Relaxed structures from a DFT study of one added water molecule (whole or as two hydroxyls) in amorphous In-Ga oxide (In:Ga = 1:2)

They can include metastable forms and reference structures, such as a clean host or a free molecule. Learned potentials proposed many of the starting structures, and made any amorphous part.

A periodic cell (Ga48H2In24O109), relaxed in r2SCAN:
183
Lattice="13.0655 0 0 0 13.0655 0 0 0 13.0655" pbc="T T T"
O 4.255 7.487 0.118
O 7.292 8.695 0.265
Ga 1.841 10.044 0.357
O 7.494 4.041 0.52
O 12.161 8.114 0.496
Ga 7.542 2.195 0.558
O 9.342 1.958 0.899
O 3.873 2.621 0.874
O 1.244 0.784 0.961
O 11.737 5.285 1.034
Ga 0.681 5.241 1.203
O 11.291 11.04 1.222
O 2.784 5.654 1.256
O 7.84 12.142 1.3
In 3.355 0.568 1.384
Ga 12.806 12.319 1.395
O 1.852 8.565 1.464
O 6.099 6.037 1.694
O 1.332 11.282 1.737
O 11.756 2.523 1.814
Ga 3.215 7.384 1.785
O 1.344 3.689 1.935
Ga 3.172 3.956 1.895
Ga 9.54 11.402 1.93
O 5.649 9.586 1.985
O 6.595 1.732 2.148
Ga 7.562 4.943 2.094
Ga 7.356 8.834 2.123
Ga 12.769 8.074 2.268
O 4.941 12.43 2.294
Ga 10.365 1.545 2.437
H 5.474 6.424 2.429
O 8.959 9.775 2.482
O 0.543 6.468 2.612
Ga 6.716 12.965 2.578
In 0.561 1.995 2.742
Ga 10.961 5.67 2.71
O 9.218 5.17 2.791
O 10.046 12.844 2.917
O 11.052 7.514 2.951
O 12.717 0.046 3.06
Ga 4.768 10.724 3.09
O 4.328 7.061 3.186
O 2.604 1.091 3.304
O 7.904 7.61 3.382
Ga 1.529 10.521 3.414
Ga 5.834 2.814 3.498
O 4.178 3.704 3.451
O 0.057 9.389 3.487
O 6.982 4.201 3.686
Ga 9.596 8.373 3.837
O 3.222 10.161 3.905
O 11.83 4.741 4.027
O 7.614 12.699 4.135
O 10.083 2.084 4.206
In 0.573 5.767 4.588
O 12.788 2.097 4.726
O 5.492 11.081 4.74
O 1.674 4.058 4.811
In 8.336 5.543 4.756
Ga 13.057 0.194 4.891
O 5.494 1.621 4.862
In 9.571 0.213 4.969
Ga 3.955 7.051 4.972
O 10.236 9.692 5.001
O 0.889 11.447 4.953
Ga 11.223 3.337 5.087
O 2.125 7.187 5.137
In 12.124 10.329 5.102
In 3.43 0.853 5.158
Ga 3.444 4.079 5.16
O 9.653 7.056 5.311
Ga 7.131 11.503 5.49
O 7.548 9.649 5.701
O 9.612 4.246 5.834
O 11.605 12.463 5.839
O 4.424 5.439 5.874
O 4.915 8.296 5.914
O 1.408 0.666 6.062
O 6.953 6.339 6.081
O 12.626 6.548 6.229
In 4.222 10.242 6.162
Ga 6.705 8.133 6.307
O 8.937 11.837 6.318
Ga 6.511 1.629 6.417
O 3.309 2.654 6.367
O 8.4 1.532 6.523
In 1.005 2.783 6.549
O 3.728 12.392 6.586
Ga 10.793 6.771 6.673
O 12.072 3.493 6.802
O 6.851 3.596 6.804
O 12.899 9.449 6.796
In 1.35 7.988 6.898
O 6.565 12.672 6.889
In 9.217 9.791 6.959
Ga 8.691 3.323 7.081
In 1.707 11.822 7.057
Ga 5.897 5.175 7.151
O 2.479 9.867 7.278
O 1.5 4.801 7.53
O 10.363 8.221 7.782
Ga 11.596 12.337 7.792
O 5.458 1.498 7.916
Ga 12.867 5.411 7.965
O 7.357 8.459 8.035
Ga 5.022 12.606 8.035
O 10.993 5.637 8.107
O 2.948 7.384 8.142
O 5.084 10.651 8.123
In 8.464 12.988 8.063
Ga 3.999 2.537 8.188
O 10.773 10.71 8.22
O 10.539 0.661 8.268
Ga 11.91 9.103 8.297
O 4.338 4.354 8.427
O 0.224 12.076 8.4
O 0.452 2.036 8.574
O 0.12 7.28 8.612
In 11.537 2.565 8.671
O 9.542 3.275 8.723
Ga 2.857 5.604 8.656
O 3.062 1.096 8.777
O 6.585 5.803 8.787
O 8.228 11.091 9.014
Ga 7.802 7.161 9.289
In 3.17 9.111 9.416
O 7.754 1.095 9.631
In 6.508 10.017 9.572
O 12.389 4.357 9.706
Ga 1.652 1.443 9.807
O 5.323 12.715 9.899
Ga 10.845 5.562 9.99
O 12.579 9.442 9.972
O 9.093 6.175 10.086
O 2.511 11.011 10.053
Ga 8.813 2.471 10.225
O 1.889 5.301 10.176
O 4.255 6.393 10.237
H 4.776 7.218 10.224
In 9.822 10.7 10.295
In 5.653 4.676 10.356
Ga 0.256 7.758 10.409
In 0.417 11.342 10.435
Ga 6.144 1.194 10.534
O 7.984 8.659 10.521
O 4.973 2.602 10.591
O 4.935 9.066 10.581
O 11.438 11.992 10.608
O 7.559 3.576 10.913
O 1.008 0.232 11.021
O 11.832 6.847 11.034
Ga 0.717 4.153 11.067
O 1.918 8.128 11.053
O 10.285 1.857 11.182
O 2.116 2.726 11.161
In 3.966 11.897 11.306
Ga 10.641 0.118 11.748
O 6.609 6.175 11.716
O 10.458 4.682 11.764
In 2.766 6.303 11.832
O 9.102 12.14 11.829
In 8.432 5.212 11.927
O 6.159 11.138 11.886
O 10.184 9.482 11.956
Ga 3.775 2.58 12.057
O 12.824 2.874 12.082
O 4.322 4.656 12.228
Ga 8.685 8.357 12.202
O 6.878 1.006 12.338
O 3.805 0.601 12.375
Ga 0.473 1.246 12.448
O 0.861 5.473 12.466
O 0.309 10.498 12.454
Ga 7.429 12.266 12.553
Ga 11.259 6.549 12.776
In 5.317 9.361 12.777
Ga 11.701 9.804 12.948
O 3.514 10.557 12.91
In 10.991 3.098 13.001
Ga 5.396 5.965 13.045
O 9.426 6.864 12.974
O 11.95 0.319 13.064

A periodic cell (Ga48H2In24O109), relaxed in HSE06:
183
Lattice="13.0655 0 0 0 13.0655 0 0 0 13.0655" pbc="T T T"
O 4.265 7.5 0.122
O 7.294 8.707 0.268
Ga 1.83 10.039 0.346
O 7.529 4.039 0.527
O 12.138 8.124 0.502
Ga 7.552 2.195 0.566
O 9.347 1.957 0.913
O 3.855 2.622 0.864
O 1.256 0.8 0.953
O 11.741 5.309 1.047
Ga 0.677 5.245 1.215
O 11.276 11.054 1.197
O 2.779 5.662 1.257
O 7.847 12.162 1.309
In 3.359 0.579 1.395
Ga 12.793 12.32 1.387
O 1.849 8.567 1.458
O 6.1 6.026 1.69
O 1.307 11.28 1.715
O 11.756 2.518 1.798
Ga 3.215 7.391 1.778
Ga 3.172 3.964 1.884
Ga 9.54 11.414 1.932
O 1.347 3.702 1.958
O 5.664 9.613 1.99
Ga 7.568 4.941 2.097
Ga 7.363 8.859 2.125
O 6.598 1.741 2.154
Ga 12.767 8.077 2.264
O 4.944 12.444 2.315
Ga 10.374 1.544 2.44
H 5.488 6.415 2.414
O 8.965 9.79 2.482
O 0.542 6.477 2.622
Ga 6.718 12.975 2.584
In 0.561 1.993 2.717
Ga 10.96 5.68 2.716
O 9.21 5.21 2.804
O 10.047 12.847 2.927
O 12.72 0.052 3.045
O 11.055 7.521 2.955
Ga 4.774 10.735 3.1
O 4.316 7.071 3.184
O 2.609 1.085 3.306
O 4.177 3.708 3.443
O 7.904 7.644 3.39
Ga 1.527 10.532 3.393
Ga 5.835 2.823 3.505
O 0.057 9.401 3.472
O 6.989 4.204 3.685
Ga 9.601 8.373 3.832
O 3.217 10.191 3.885
O 11.827 4.754 4.031
O 7.609 12.692 4.142
O 10.098 2.074 4.208
In 0.57 5.782 4.593
O 12.805 2.103 4.697
O 1.671 4.09 4.836
In 8.342 5.547 4.767
O 5.5 11.049 4.757
Ga 13.053 0.204 4.876
O 5.491 1.632 4.865
O 0.883 11.453 4.936
In 9.559 0.216 4.965
Ga 3.959 7.057 4.968
O 10.259 9.696 4.984
Ga 11.225 3.338 5.072
Ga 3.442 4.089 5.149
In 12.143 10.326 5.093
In 3.424 0.858 5.158
O 2.131 7.186 5.164
O 9.663 7.053 5.311
Ga 7.127 11.505 5.505
O 9.602 4.235 5.825
O 7.555 9.655 5.763
O 11.612 12.463 5.83
O 4.433 5.439 5.864
O 4.918 8.3 5.914
O 1.402 0.668 6.051
O 6.96 6.335 6.089
O 12.634 6.547 6.235
In 4.232 10.243 6.185
O 3.297 2.658 6.343
Ga 6.702 8.127 6.324
O 8.942 11.847 6.318
Ga 6.511 1.627 6.417
O 8.399 1.527 6.522
In 0.997 2.788 6.533
O 3.725 12.403 6.583
Ga 10.806 6.775 6.672
O 12.063 3.466 6.777
O 6.856 3.589 6.804
O 12.903 9.436 6.781
In 1.368 8.002 6.909
In 9.268 9.808 6.917
O 6.575 12.685 6.894
In 1.705 11.822 7.025
Ga 8.691 3.313 7.075
Ga 5.901 5.164 7.152
O 2.484 9.88 7.272
O 1.491 4.794 7.549
O 10.377 8.238 7.759
Ga 11.605 12.341 7.779
O 5.443 1.503 7.901
Ga 12.878 5.434 7.979
Ga 5.028 12.618 8.037
O 11.008 5.644 8.108
O 7.301 8.411 8.068
O 5.112 10.676 8.104
In 8.468 12.983 8.065
Ga 3.987 2.546 8.153
O 2.93 7.393 8.18
O 10.776 10.718 8.215
O 10.544 0.652 8.271
Ga 11.917 9.119 8.287
O 4.327 4.351 8.422
O 0.232 12.056 8.38
O 0.44 2.037 8.555
In 11.537 2.571 8.636
O 0.131 7.281 8.614
O 9.547 3.253 8.714
Ga 2.85 5.599 8.666
O 3.052 1.13 8.774
O 6.578 5.761 8.799
O 8.223 11.089 9.028
Ga 7.777 7.121 9.315
In 3.146 9.085 9.48
In 6.515 9.957 9.507
O 7.747 1.094 9.621
O 12.384 4.352 9.706
Ga 1.635 1.449 9.792
O 5.296 12.739 9.903
Ga 10.851 5.555 9.995
O 12.601 9.441 9.951
O 9.098 6.149 10.079
O 2.513 10.984 10.093
Ga 8.812 2.46 10.22
O 1.905 5.265 10.19
O 4.257 6.388 10.246
H 4.777 7.207 10.233
In 9.812 10.72 10.297
In 5.646 4.663 10.375
Ga 0.247 7.757 10.409
In 0.419 11.343 10.427
Ga 6.146 1.194 10.54
O 7.955 8.624 10.526
O 4.984 2.607 10.631
O 4.941 9.09 10.577
O 11.435 11.979 10.612
O 7.571 3.573 10.909
O 0.99 0.233 10.995
O 11.837 6.837 11.042
Ga 0.705 4.143 11.076
O 1.91 8.086 11.066
O 10.26 1.841 11.203
O 2.097 2.697 11.18
In 3.988 11.88 11.32
O 6.62 6.155 11.714
Ga 10.645 0.108 11.75
O 10.462 4.676 11.783
In 2.767 6.269 11.84
O 9.1 12.139 11.838
In 8.44 5.199 11.921
O 10.176 9.482 11.932
O 6.128 11.171 11.939
Ga 3.76 2.538 12.057
O 12.811 2.857 12.072
O 4.324 4.679 12.243
Ga 8.676 8.358 12.196
O 6.892 1.014 12.34
O 3.796 0.578 12.393
Ga 0.489 1.243 12.436
O 0.301 10.472 12.432
O 0.868 5.449 12.477
Ga 7.428 12.275 12.565
Ga 11.25 6.55 12.781
In 5.322 9.377 12.786
Ga 11.689 9.808 12.936
O 3.505 10.538 12.905
In 10.986 3.072 12.987
Ga 5.4 5.988 13.038
O 9.42 6.863 12.951
O 11.966 0.311 13.051

A periodic cell (Ga48H2In24O109), relaxed in r2SCAN:
183
Lattice="13.0655 0 0 0 13.0655 0 0 0 13.0655" pbc="T T T"
O 11.917 0.262 0.009
O 4.319 7.649 0.095
O 7.369 8.928 0.257
Ga 1.853 10.033 0.433
O 7.479 4.106 0.514
O 12.259 8.101 0.511
Ga 7.562 2.268 0.599
O 3.836 2.564 0.706
O 1.227 0.727 0.943
O 9.36 1.987 0.911
O 11.739 5.263 0.995
Ga 0.675 5.194 1.146
O 2.87 5.648 1.079
O 11.338 10.992 1.343
In 3.333 0.43 1.378
O 6.644 6.571 1.365
O 7.891 12.145 1.415
Ga 12.819 12.297 1.434
O 1.887 8.516 1.484
Ga 3.228 3.943 1.746
O 11.789 2.485 1.8
Ga 3.315 7.351 1.776
O 1.349 11.26 1.818
O 1.399 3.666 1.86
Ga 7.573 5.158 2.032
Ga 9.543 11.293 2.042
Ga 7.279 8.469 2.079
O 5.649 9.459 2.079
O 6.631 1.758 2.18
Ga 12.891 8.025 2.276
Ga 10.39 1.507 2.426
O 4.978 12.396 2.361
O 8.946 9.631 2.465
O 0.611 6.388 2.579
Ga 6.744 12.99 2.646
In 0.591 2.005 2.741
Ga 10.964 5.644 2.693
O 9.238 5.132 2.789
O 11.129 7.484 2.936
O 10.066 12.805 2.947
O 12.736 0.058 3.075
Ga 4.848 10.676 3.146
O 4.238 6.967 3.238
O 2.618 1.059 3.262
O 4.163 3.653 3.348
Ga 5.881 2.895 3.483
O 7.952 7.534 3.511
Ga 1.579 10.477 3.472
O 6.882 4.402 3.597
O 0.145 9.3 3.551
Ga 9.654 8.354 3.791
O 11.851 4.705 3.992
O 3.278 10.176 3.977
O 10.082 2.08 4.185
O 7.609 12.701 4.211
In 0.569 5.74 4.576
O 12.779 2.083 4.726
In 8.291 5.644 4.742
O 1.674 4.025 4.76
O 5.599 10.95 4.783
Ga 13.061 0.17 4.896
O 5.52 1.694 4.853
O 10.255 9.743 4.917
In 9.579 0.222 4.974
Ga 3.934 7.007 4.994
O 0.909 11.413 4.982
In 3.454 0.831 5.108
Ga 11.18 3.352 5.071
Ga 3.453 4.04 5.067
In 12.168 10.297 5.1
O 2.096 7.124 5.189
O 9.714 7.073 5.302
Ga 7.164 11.47 5.577
O 9.567 4.272 5.799
O 4.428 5.362 5.883
O 11.626 12.439 5.855
O 1.431 0.637 6.031
O 4.89 8.229 5.972
O 7.512 9.609 6.073
In 4.214 10.188 6.15
O 12.599 6.473 6.242
O 3.285 2.626 6.308
O 7.019 6.332 6.28
O 8.966 11.842 6.318
Ga 6.516 1.622 6.424
O 8.413 1.546 6.532
In 0.963 2.737 6.47
O 3.748 12.359 6.513
Ga 6.616 8.092 6.603
Ga 10.768 6.742 6.702
O 12.031 3.495 6.791
O 12.874 9.376 6.801
O 6.845 3.574 6.865
In 1.324 7.928 6.923
In 9.375 9.825 6.88
O 6.586 12.688 6.909
Ga 8.697 3.344 7.079
In 1.749 11.808 7.076
Ga 5.87 5.13 7.179
O 2.471 9.802 7.302
O 1.419 4.676 7.499
O 10.36 8.211 7.795
Ga 11.626 12.328 7.81
O 5.41 1.476 7.894
Ga 12.794 5.331 7.917
Ga 5.013 12.596 8.008
Ga 3.907 2.451 8.119
O 10.944 5.597 8.129
O 2.936 7.242 8.127
O 5.053 10.662 8.082
In 8.493 13.011 8.074
O 10.81 10.697 8.23
O 10.557 0.649 8.268
Ga 11.907 9.084 8.325
O 6.831 8.296 8.434
O 0.254 12.055 8.409
O 0.413 1.967 8.487
O 4.233 4.244 8.501
Ga 2.73 5.453 8.542
O 0.14 7.167 8.63
O 3.026 0.968 8.734
In 11.524 2.553 8.672
O 9.534 3.261 8.733
O 6.305 5.739 8.919
O 8.237 11.135 8.988
In 3.143 9.029 9.397
In 6.508 10.127 9.549
O 7.753 1.113 9.644
H 5.085 6.746 9.581
Ga 1.569 1.32 9.718
O 12.442 4.34 9.696
Ga 7.588 7.135 9.669
O 5.373 12.617 9.881
Ga 10.82 5.545 10.003
O 12.631 9.368 9.973
O 2.45 10.93 10.033
O 9.063 6.156 10.057
O 2.111 5.226 10.234
O 4.459 7.13 10.249
Ga 8.829 2.47 10.256
In 9.754 10.611 10.33
In 5.675 4.395 10.383
Ga 0.273 7.679 10.417
In 0.391 11.282 10.454
Ga 6.192 1.043 10.613
H 4.889 7.959 10.614
O 8.176 8.878 10.554
O 11.404 11.914 10.588
O 4.973 2.425 10.685
O 4.859 9.527 10.717
O 7.575 3.591 10.947
O 0.912 0.199 10.993
O 2.106 2.63 11.028
Ga 0.773 4.123 11.04
O 11.825 6.812 11.046
O 1.942 8.047 11.053
O 10.306 1.813 11.172
In 4.005 11.683 11.244
O 6.863 6.554 11.47
Ga 10.638 0.06 11.727
O 10.421 4.592 11.691
In 2.846 6.294 11.906
O 9.099 12.106 11.852
Ga 3.648 2.192 11.966
In 8.464 5.244 11.952
O 10.287 9.483 12.031
O 12.867 2.862 12.096
O 4.637 5.028 12.097
O 6.128 11.32 12.087
Ga 8.747 8.433 12.264
O 3.721 0.374 12.36
O 6.939 1.034 12.396
Ga 0.413 1.188 12.446
O 0.873 5.455 12.414
O 0.342 10.512 12.508
Ga 7.5 12.306 12.69
Ga 11.305 6.615 12.808
Ga 5.68 6.364 12.891
In 11.013 3.088 12.993
O 9.472 6.887 12.982
In 5.36 9.579 12.988
Ga 11.757 9.809 13.034
O 3.498 10.643 13.058

A periodic cell (Ga48H2In24O109), relaxed in HSE06:
183
Lattice="13.0655 0 0 0 13.0655 0 0 0 13.0655" pbc="T T T"
O 4.33 7.657 0.102
O 7.364 8.919 0.255
Ga 1.84 10.025 0.419
O 7.507 4.1 0.51
O 12.244 8.113 0.521
Ga 7.567 2.264 0.609
O 3.818 2.57 0.704
O 1.236 0.738 0.938
O 9.359 1.986 0.93
O 11.74 5.282 0.999
O 2.888 5.647 1.079
Ga 0.66 5.187 1.159
O 11.321 11 1.323
In 3.34 0.456 1.389
O 6.65 6.566 1.365
O 7.891 12.157 1.422
Ga 12.806 12.292 1.428
O 1.881 8.511 1.474
O 11.786 2.474 1.782
Ga 3.224 3.946 1.752
Ga 3.313 7.352 1.769
O 1.323 11.249 1.797
O 1.399 3.677 1.89
Ga 7.579 5.154 2.024
Ga 9.537 11.299 2.041
Ga 7.285 8.48 2.082
O 5.668 9.484 2.085
O 6.625 1.761 2.184
Ga 12.9 8.027 2.273
Ga 10.395 1.503 2.432
O 4.976 12.404 2.374
O 8.948 9.637 2.467
O 0.611 6.389 2.586
Ga 6.741 12.994 2.65
In 0.587 1.994 2.716
Ga 10.966 5.653 2.695
O 9.238 5.159 2.79
O 11.137 7.487 2.936
O 10.062 12.803 2.955
O 12.739 0.057 3.063
O 4.213 7.003 3.249
Ga 4.853 10.684 3.159
O 2.625 1.056 3.266
O 4.165 3.664 3.353
Ga 5.882 2.902 3.488
O 7.96 7.547 3.513
O 0.153 9.305 3.542
Ga 1.579 10.487 3.456
O 6.897 4.397 3.588
Ga 9.663 8.352 3.783
O 11.851 4.715 3.993
O 3.274 10.206 3.971
O 10.101 2.063 4.193
O 7.602 12.696 4.215
In 0.569 5.752 4.582
O 12.801 2.087 4.698
In 8.298 5.653 4.737
O 1.677 4.057 4.793
O 5.597 10.937 4.801
Ga 13.054 0.179 4.885
O 5.517 1.707 4.859
O 10.283 9.739 4.902
In 9.564 0.217 4.97
Ga 3.933 7.015 5.004
O 0.903 11.417 4.969
In 3.445 0.836 5.114
Ga 11.179 3.357 5.057
Ga 3.455 4.049 5.072
In 12.19 10.287 5.095
O 2.098 7.121 5.223
O 9.726 7.068 5.302
Ga 7.156 11.476 5.59
O 9.554 4.263 5.786
O 11.63 12.437 5.846
O 4.437 5.365 5.883
O 1.422 0.635 6.024
O 4.891 8.237 5.979
O 7.523 9.615 6.092
O 12.607 6.464 6.248
In 4.216 10.193 6.167
O 3.277 2.626 6.295
O 7.02 6.335 6.268
O 8.964 11.844 6.319
Ga 6.514 1.627 6.427
O 8.409 1.545 6.531
In 0.956 2.739 6.456
O 3.738 12.37 6.517
Ga 6.621 8.094 6.595
Ga 10.784 6.74 6.701
O 12.023 3.47 6.765
O 12.884 9.365 6.793
In 9.402 9.823 6.836
O 6.848 3.576 6.877
In 1.34 7.936 6.944
O 6.593 12.704 6.912
In 1.739 11.804 7.049
Ga 8.697 3.34 7.072
Ga 5.882 5.136 7.18
O 2.479 9.813 7.311
O 1.414 4.658 7.527
O 10.38 8.223 7.767
Ga 11.624 12.327 7.795
O 5.396 1.48 7.883
Ga 12.809 5.347 7.935
Ga 5.019 12.607 8.01
Ga 3.897 2.458 8.102
O 10.96 5.596 8.131
O 5.084 10.687 8.059
In 8.496 13.014 8.075
O 2.928 7.245 8.165
O 10.793 10.702 8.215
O 10.56 0.643 8.268
Ga 11.903 9.117 8.311
O 6.841 8.276 8.425
O 0.25 12.025 8.389
O 0.398 1.959 8.47
O 4.224 4.241 8.503
In 11.524 2.557 8.631
Ga 2.723 5.449 8.56
O 0.164 7.149 8.633
O 3.014 1.001 8.74
O 9.539 3.242 8.724
O 6.293 5.734 8.927
O 8.219 11.172 9.032
In 3.126 9.014 9.447
In 6.513 10.101 9.503
O 7.743 1.121 9.634
H 5.085 6.754 9.597
Ga 1.551 1.33 9.71
O 12.44 4.328 9.697
Ga 7.592 7.124 9.672
O 12.65 9.36 9.946
O 5.344 12.639 9.89
Ga 10.825 5.53 10.01
O 9.07 6.146 10.046
O 2.447 10.904 10.075
Ga 8.826 2.468 10.251
O 2.122 5.198 10.254
O 4.475 7.149 10.266
In 9.728 10.616 10.344
In 5.67 4.386 10.379
Ga 0.267 7.672 10.411
In 0.386 11.279 10.446
O 8.175 8.877 10.541
Ga 6.191 1.047 10.615
H 4.906 7.979 10.613
O 11.391 11.889 10.592
O 4.977 2.429 10.715
O 4.88 9.542 10.697
O 7.574 3.602 10.923
O 0.89 0.197 10.971
O 2.084 2.606 11.052
Ga 0.763 4.114 11.052
O 11.837 6.79 11.056
O 1.935 8.01 11.059
O 10.27 1.788 11.199
In 4.015 11.677 11.256
O 6.894 6.573 11.478
Ga 10.637 0.041 11.731
O 10.408 4.564 11.687
In 8.467 5.236 11.938
In 2.849 6.272 11.916
O 9.099 12.092 11.878
Ga 3.637 2.172 11.968
O 10.279 9.47 12.019
O 12.851 2.847 12.094
O 4.659 5.055 12.083
O 6.099 11.341 12.137
Ga 8.732 8.421 12.251
O 3.71 0.363 12.38
O 6.954 1.039 12.394
Ga 0.422 1.181 12.437
O 0.891 5.427 12.432
O 0.331 10.488 12.488
Ga 7.494 12.311 12.699
Ga 11.303 6.629 12.816
Ga 5.695 6.386 12.884
In 10.998 3.057 12.976
O 9.473 6.881 12.956
In 5.362 9.589 13.004
Ga 11.742 9.813 13.025
O 3.488 10.61 13.039
O 11.931 0.246 13.062
